Relaxed structures: P63/mmc Ti3AlC2(0001) on I-43d Cu15Si4(110)

15 cells of Ti3AlC2(0001) on 2 of Cu15Si4(110), with [4-510] along [1-1-1]; the film is strained by +4.2% and +2.1% in the plane and −1.7% along its normal. The learned potential PET-MAD placed the film on the substrate, for up to three pairs of terminations. DFT then relaxed up to 6 Å on each side of the interface, with the rest of the substrate held and the rest of the film rigid, and the same atoms of each slab alone.

The interface (Al30C60Cu120Si32Ti90), relaxed in r2SCAN+rVV10:
332
Lattice="8.3064 0 0 2.7688 15.6628 0 0 0 44.8" pbc="T T F"
Cu 3.603 5.786 7.168
Cu 9.141 13.618 7.168
Cu 7.437 2.219 7.547
Cu 1.699 7.409 7.502
Cu 4.668 10.05 7.547
Cu 7.236 15.24 7.502
Cu 0.985 0.566 7.645
Cu 6.522 8.397 7.645
Cu 7.929 4.573 7.773
Cu 5.16 12.404 7.773
Cu 5.916 6.05 8.025
Cu 3.147 13.881 8.025
Cu 3.622 3.475 8.12
Cu 9.16 11.307 8.12
Si 5.267 1.695 8.237
Si 2.498 9.527 8.237
Cu 4.169 7.779 8.356
Cu 9.707 15.61 8.356
Si 1.172 2.807 8.557
Si 6.709 10.639 8.557
Cu 1.803 5.218 8.675
Si 8.067 6.702 8.742
Cu 7.341 13.05 8.675
Si 5.298 14.534 8.742
Cu 3.031 1.25 8.947
Cu 8.568 9.082 8.947
Cu 5.9 3.842 9.097
Cu 3.131 11.674 9.097
Si 4.037 5.47 9.479
Si 9.574 13.301 9.479
Cu 7.193 1.888 9.943
Cu 2.064 7.584 9.857
Cu 4.424 9.719 9.943
Cu 7.601 15.415 9.857
Cu 0.965 0.441 10.015
Cu 6.502 8.273 10.015
Cu 8.348 4.465 10.187
Cu 5.579 12.297 10.187
Cu 2.655 3.437 10.37
Cu 8.193 11.269 10.37
Cu 4.858 2.124 10.638
Cu 6.251 5.83 10.551
Cu 2.089 9.956 10.638
Cu 3.482 13.661 10.551
Cu 4.281 7.357 10.88
Cu 9.818 15.189 10.88
Cu 8.377 6.832 11.158
Cu 5.608 14.663 11.158
Cu 0.669 2.473 11.425
Cu 2.288 5.644 11.368
Cu 6.207 10.304 11.425
Cu 7.825 13.476 11.368
Si 6.67 3.586 11.644
Si 3.901 11.418 11.644
Cu 4.48 4.573 11.719
Cu 10.018 12.404 11.719
Cu 2.825 1.376 11.857
Cu 8.362 9.208 11.857
Si 4.891 0.063 12.238
Si 2.122 7.894 12.238
Si 6.276 7.826 12.281
Si 3.507 15.658 12.281
Cu 7 1.381 12.558
Cu 4.231 9.212 12.558
Cu 8.66 4.597 12.716
Cu 5.891 12.428 12.716
Si 2.524 3.569 12.818
Si 8.062 11.401 12.818
Cu 4.845 2.447 13.065
Cu 6.428 5.584 13.056
Cu 2.077 10.279 13.065
Cu 3.66 13.416 13.056
Cu 4.231 6.846 13.243
Cu 9.768 14.677 13.243
Cu 8.384 7.436 13.584
Cu 5.615 15.267 13.584
Cu 0.891 1.85 13.744
Cu 6.428 9.681 13.744
Cu 2.077 5.874 13.913
Cu 7.614 13.705 13.913
Cu 6.985 3.414 14.082
Cu 4.216 11.246 14.082
Cu 4.216 4.51 14.242
Cu 9.754 12.341 14.242
Cu 5.044 0.397 14.583
Cu 2.275 8.229 14.583
Cu 3.133 2.138 14.791
Cu 6.186 7.296 14.803
Cu 8.65 9.943 14.832
Cu 3.464 15.153 14.782
Si 8.017 5.53 14.99
Cu 6.89 11.693 15.033
Si 5.26 13.367 14.999
Cu 1.362 3.858 15.071
Cu 7.287 1.192 15.245
Cu 4.46 8.96 15.271
Si 5.287 2.647 15.633
Si 3.933 6.586 15.631
Si 2.519 10.466 15.582
Si 9.573 14.461 15.587
Cu 5.841 5.118 16.024
Cu 3.12 12.935 16.037
Cu 5.638 15.56 16.039
Si 1.19 1.663 16.15
Cu 8.284 7.702 16.067
Si 6.63 9.468 16.12
Cu 7.463 13.953 16.433
Cu 7.487 3.324 16.517
Cu 1.777 6.079 16.459
Cu 4.711 11.078 16.5
Cu 9.021 12.046 16.512
Cu 3.552 4.255 16.554
Cu 2.721 8.539 17.132
Cu 5.835 0.706 17.168
Cu 3.431 15.188 17.248
Cu 3.357 1.951 17.296
Cu 5.803 7.377 17.28
Cu 7.853 5.612 17.393
Cu 8.687 9.719 17.368
Cu 6.884 11.525 17.432
Cu 5.236 13.403 17.395
Cu 1.407 3.726 17.515
Cu 2.568 11.127 17.803
Cu 5.396 3.322 17.949
Cu 9.857 13.866 17.902
Cu 3.709 6.182 18.018
Cu 8.176 1.646 18.11
Si 6.702 15.417 18.211
Si 9.162 7.477 18.332
Cu 5.657 9.629 18.299
Cu 7.717 13.254 18.901
Si 7.473 3.932 19.104
Cu 1.981 0.732 19.207
Cu 3.511 13.077 19.213
Cu 1.611 5.45 19.348
Si 3.453 3.927 19.376
Cu 5.437 5.287 19.458
Cu 7.404 8.52 19.534
Cu 9.752 9.592 19.541
Si 5.601 11.774 19.467
Cu 8.7 15.32 19.529
Cu 4.106 1.691 19.618
Cu 2.795 7.697 19.608
Si 5.109 7.703 19.576
Cu 7.759 10.914 19.632
Si 9.748 12.134 19.605
Si 2.757 15.358 19.59
Cu 6.428 1.94 19.683
Cu 7.618 6.189 19.725
Cu 3.777 10.245 19.682
Cu 5.625 14.098 19.728
Cu 1.169 2.972 19.76
Ti 5.48 3.54 21.627
Ti 3.147 5.65 21.631
Ti 9.025 7.737 21.64
Ti 7.933 1.475 21.68
Ti 2.591 2.531 21.743
Ti 8.481 4.591 21.704
Ti 6.557 9.844 21.689
Ti 4.189 11.958 21.723
Ti 7.149 12.931 21.68
Ti 10.092 14.001 21.676
Ti 4.673 15.089 21.749
Ti 4.945 0.44 21.757
Ti 6.081 6.737 21.77
Ti 3.657 8.786 21.777
Ti 9.546 10.868 21.784
C 7.29 3.228 22.717
C 1.966 4.277 22.735
C 4.902 5.3 22.715
C 7.875 6.346 22.743
C 2.495 7.377 22.731
C 8.365 9.46 22.74
C 6.52 14.693 22.723
C 6.728 0.094 22.759
C 1.377 1.151 22.773
C 4.354 2.178 22.777
C 5.442 8.456 22.792
C 3.036 10.544 22.776
C 5.973 11.585 22.764
C 8.921 12.62 22.772
C 3.555 13.676 22.756
Ti 3.162 0.79 24.04
Ti 6.128 1.844 24.017
Ti 0.766 2.882 24.026
Ti 3.733 3.932 24.017
Ti 6.675 4.955 24.012
Ti 1.334 6.008 24.002
Ti 4.269 7.041 24.034
Ti 7.24 8.103 24.026
Ti 1.858 9.129 24.037
Ti 4.818 10.201 24.037
Ti 7.755 11.23 24.03
Ti 2.412 12.284 24.038
Ti 5.371 13.327 24.028
Ti 8.323 14.355 24.018
Ti 2.953 15.414 24.034
C 4.944 0.445 25.312
C 7.899 1.495 25.307
C 2.547 2.537 25.305
C 5.504 3.58 25.301
C 8.455 4.622 25.304
C 3.103 5.664 25.302
C 6.054 6.707 25.307
C 9.007 7.75 25.304
C 3.649 8.795 25.309
C 6.606 9.844 25.311
C 9.553 10.886 25.311
C 4.2 11.936 25.313
C 7.154 12.978 25.306
C 10.108 14.022 25.307
C 4.756 15.064 25.311
Ti 6.73 0.095 26.347
Ti 1.377 1.139 26.347
Ti 4.331 2.183 26.347
Ti 7.284 3.228 26.347
Ti 1.931 4.272 26.347
Ti 4.885 5.316 26.347
Ti 7.838 6.36 26.347
Ti 2.485 7.404 26.347
Ti 5.438 8.448 26.347
Ti 8.392 9.493 26.347
Ti 3.039 10.537 26.347
Ti 5.992 11.581 26.347
Ti 8.945 12.625 26.347
Ti 3.592 13.669 26.347
Ti 6.546 14.714 26.347
Al 3.161 0.787 28.606
Al 6.114 1.831 28.606
Al 0.761 2.875 28.606
Al 3.715 3.919 28.606
Al 6.668 4.963 28.606
Al 1.315 6.007 28.606
Al 4.268 7.052 28.606
Al 7.222 8.096 28.606
Al 1.869 9.14 28.606
Al 4.822 10.184 28.606
Al 7.775 11.228 28.606
Al 2.422 12.273 28.606
Al 5.376 13.317 28.606
Al 8.329 14.361 28.606
Al 2.976 15.405 28.606
Ti 6.73 0.095 30.866
Ti 1.377 1.139 30.866
Ti 4.331 2.183 30.866
Ti 7.284 3.228 30.866
Ti 1.931 4.272 30.866
Ti 4.884 5.316 30.866
Ti 7.838 6.36 30.866
Ti 2.485 7.404 30.866
Ti 5.438 8.449 30.866
Ti 8.392 9.493 30.866
Ti 3.038 10.537 30.866
Ti 5.992 11.581 30.866
Ti 8.945 12.625 30.866
Ti 3.592 13.669 30.866
Ti 6.546 14.714 30.866
C 4.945 0.445 31.906
C 7.899 1.489 31.906
C 2.546 2.533 31.906
C 5.499 3.577 31.906
C 8.452 4.622 31.906
C 3.099 5.666 31.906
C 6.053 6.71 31.906
C 9.006 7.754 31.906
C 3.653 8.798 31.906
C 6.606 9.842 31.906
C 9.56 10.887 31.906
C 4.207 11.931 31.906
C 7.16 12.975 31.906
C 10.114 14.019 31.906
C 4.761 15.064 31.906
Ti 3.164 0.791 33.174
Ti 6.117 1.836 33.174
Ti 0.764 2.88 33.174
Ti 3.717 3.924 33.174
Ti 6.671 4.968 33.174
Ti 1.318 6.012 33.174
Ti 4.271 7.057 33.174
Ti 7.225 8.101 33.174
Ti 1.872 9.145 33.174
Ti 4.825 10.189 33.174
Ti 7.778 11.233 33.174
Ti 2.425 12.278 33.174
Ti 5.379 13.322 33.174
Ti 8.332 14.366 33.174
Ti 2.979 15.41 33.174
C 6.732 0.093 34.444
C 1.379 1.137 34.444
C 4.332 2.181 34.444
C 7.285 3.225 34.444
C 1.932 4.27 34.444
C 4.886 5.314 34.444
C 7.839 6.358 34.444
C 2.486 7.402 34.444
C 5.439 8.446 34.444
C 8.393 9.49 34.444
C 3.04 10.535 34.444
C 5.993 11.579 34.444
C 8.947 12.623 34.444
C 3.594 13.667 34.444
C 6.547 14.711 34.444
Ti 4.947 0.442 35.491
Ti 7.9 1.486 35.491
Ti 2.547 2.53 35.491
Ti 5.501 3.574 35.491
Ti 8.454 4.618 35.491
Ti 3.101 5.663 35.491
Ti 6.055 6.707 35.491
Ti 9.008 7.751 35.491
Ti 3.655 8.795 35.491
Ti 6.608 9.839 35.491
Ti 9.562 10.883 35.491
Ti 4.209 11.928 35.491
Ti 7.162 12.972 35.491
Ti 10.116 14.016 35.491
Ti 4.762 15.06 35.491
Al 3.149 0.797 37.702
Al 6.103 1.842 37.702
Al 0.75 2.886 37.702
Al 3.703 3.93 37.702
Al 6.657 4.974 37.702
Al 1.303 6.018 37.702
Al 4.257 7.062 37.702
Al 7.21 8.107 37.702
Al 1.857 9.151 37.702
Al 4.811 10.195 37.702
Al 7.764 11.239 37.702
Al 2.411 12.284 37.702
Al 5.364 13.328 37.702
Al 8.318 14.372 37.702
Al 2.965 15.416 37.702
